Relaxed structures: Pbam Pb3O4(100) on Pnma SrGd2O4(001)

1 cell of Pb3O4(100) on 1 of SrGd2O4(001), with [001] along [010]; the film is strained by +1.7% and +0.3% in the plane and −0.5% along its normal. The learned potential PET-MAD placed the film on the substrate, for up to three pairs of terminations. DFT then relaxed up to 6 Å on each side of the interface, with the rest of the substrate held and the rest of the film rigid, and the same atoms of each slab alone.

The interface (16 Gd, 60 O, 21 Pb and 8 Sr atoms), relaxed in r2SCAN+rVV10:
105
Lattice="3.4505 0 0 0 10.0542 0 0 0 60.48" pbc="T T F"
O 0.864 5.298 7.186
O 2.588 2.175 7.815
Sr 0.863 7.497 7.946
Gd 2.589 4.376 8.111
Gd 0.863 0.983 8.311
O 2.588 9.358 8.407
O 2.588 6.479 9.429
O 0.862 3.813 9.796
O 0.863 0.709 10.447
Gd 2.588 9.222 10.832
Gd 0.862 5.779 10.877
Sr 2.587 2.591 11.212
O 0.863 7.955 11.64
O 2.588 5.135 12.078
O 2.588 0.107 12.875
O 0.863 2.873 13.32
Sr 2.588 7.541 13.681
Gd 0.863 0.748 14.123
Gd 2.588 4.195 14.145
O 0.863 5.755 14.52
O 0.863 8.743 15.255
O 2.588 1.311 15.688
O 2.588 4.299 16.422
Gd 0.863 5.859 16.798
Gd 2.588 9.307 16.819
Sr 0.863 2.513 17.262
O 2.588 7.181 17.622
O 0.863 9.947 18.068
O 0.863 4.92 18.865
O 2.588 2.154 19.311
Sr 0.863 7.54 19.671
Gd 0.863 0.832 20.135
Gd 2.588 4.28 20.114
O 2.588 9.326 20.511
O 2.588 6.338 21.245
O 0.863 3.716 21.678
O 0.863 0.728 22.412
Gd 0.863 5.775 22.809
Gd 2.588 9.222 22.788
Sr 2.588 2.514 23.252
O 0.863 7.9 23.613
O 2.588 5.135 24.058
O 2.588 0.1 24.842
O 0.863 2.881 25.294
Sr 2.588 7.541 25.67
Gd 0.863 0.742 26.086
Gd 2.588 4.194 26.126
O 0.863 5.765 26.509
O 0.863 8.762 27.244
O 2.588 1.314 27.622
O 2.588 4.294 28.412
Gd 0.863 5.883 28.773
Gd 2.588 9.3 28.805
Sr 0.863 2.503 29.148
O 2.588 7.155 29.474
O 0.863 0.058 30.002
O 0.863 4.893 30.948
O 2.588 2.217 31.117
Pb 0.863 7.226 32.008
Pb 0.862 0.904 32.128
Pb 2.588 4.104 32.153
O 2.588 6.073 33.036
O 0.862 3.295 33.272
O 0.863 8.216 34.332
O 2.587 0.98 34.496
Pb 0.864 5.993 35.414
Pb 0.862 2.172 35.517
Pb 2.587 9.105 35.461
O 2.589 7.169 36.457
O 0.862 9.986 36.564
O 0.861 4.949 37.73
O 2.587 2.138 37.84
Pb 2.585 4.066 38.841
Pb 0.853 7.191 38.799
Pb 0.864 0.944 38.893
O 2.582 5.992 39.846
O 0.859 3.178 39.953
O 0.86 8.213 41.12
O 2.584 0.97 41.228
Pb 0.867 5.971 42.185
Pb 2.586 9.096 42.233
Pb 0.856 2.166 42.276
O 2.589 7.169 43.234
O 0.862 9.986 43.34
O 0.861 4.949 44.506
O 2.587 2.138 44.616
Pb 2.585 4.066 45.617
Pb 0.853 7.191 45.576
Pb 0.864 0.944 45.67
O 2.582 5.992 46.622
O 0.859 3.178 46.729
O 0.86 8.213 47.897
O 2.584 0.97 48.005
Pb 0.859 2.176 49.023
Pb 0.866 5.964 48.99
Pb 2.586 9.092 49.006
O 2.588 7.174 50.016
O 0.862 9.991 50.119
O 2.589 2.044 51.345
O 0.86 4.967 51.281
Pb 0.865 0.934 52.348
Pb 2.586 3.998 52.449
Pb 0.858 7.007 52.395
O 2.584 5.926 53.347
O 0.861 3.045 53.364

The strained slab of Pbam Pb3O4(100) alone (28 O and 21 Pb atoms), relaxed in r2SCAN+rVV10:
49
Lattice="3.4505 0 0 0 10.0542 0 0 0 35.84" pbc="T T F"
O 2.586 2.149 6.813
O 0.861 5.006 6.79
Pb 2.586 4.066 7.721
Pb 0.861 1.068 7.778
Pb 0.861 7.112 7.775
O 2.586 6.019 8.802
O 0.861 3.095 8.885
O 0.861 8.124 10.042
O 2.585 0.893 10.141
Pb 0.863 5.907 11.117
Pb 2.586 9.029 11.139
Pb 0.86 2.09 11.189
O 2.588 7.099 12.145
O 0.86 9.915 12.252
O 0.859 4.878 13.417
O 2.586 2.068 13.528
Pb 2.583 3.996 14.529
Pb 0.852 7.12 14.487
Pb 0.863 0.874 14.581
O 2.58 5.922 15.534
O 0.857 3.107 15.641
O 0.858 8.142 16.808
O 2.582 0.899 16.916
Pb 0.866 5.901 17.873
Pb 2.584 9.026 17.921
Pb 0.855 2.095 17.963
O 2.588 7.099 18.922
O 0.86 9.915 19.028
O 0.859 4.878 20.194
O 2.586 2.068 20.304
Pb 2.583 3.996 21.305
Pb 0.852 7.12 21.264
Pb 0.863 0.874 21.358
O 2.58 5.922 22.31
O 0.857 3.107 22.417
O 0.858 8.142 23.584
O 2.582 0.899 23.692
Pb 0.858 2.106 24.711
Pb 0.865 5.894 24.677
Pb 2.584 9.021 24.694
O 2.586 7.103 25.704
O 0.86 9.921 25.807
O 2.587 1.974 27.033
O 0.858 4.896 26.969
Pb 0.864 0.864 28.036
Pb 2.584 3.927 28.137
Pb 0.856 6.937 28.083
O 2.583 5.856 29.035
O 0.86 2.975 29.051
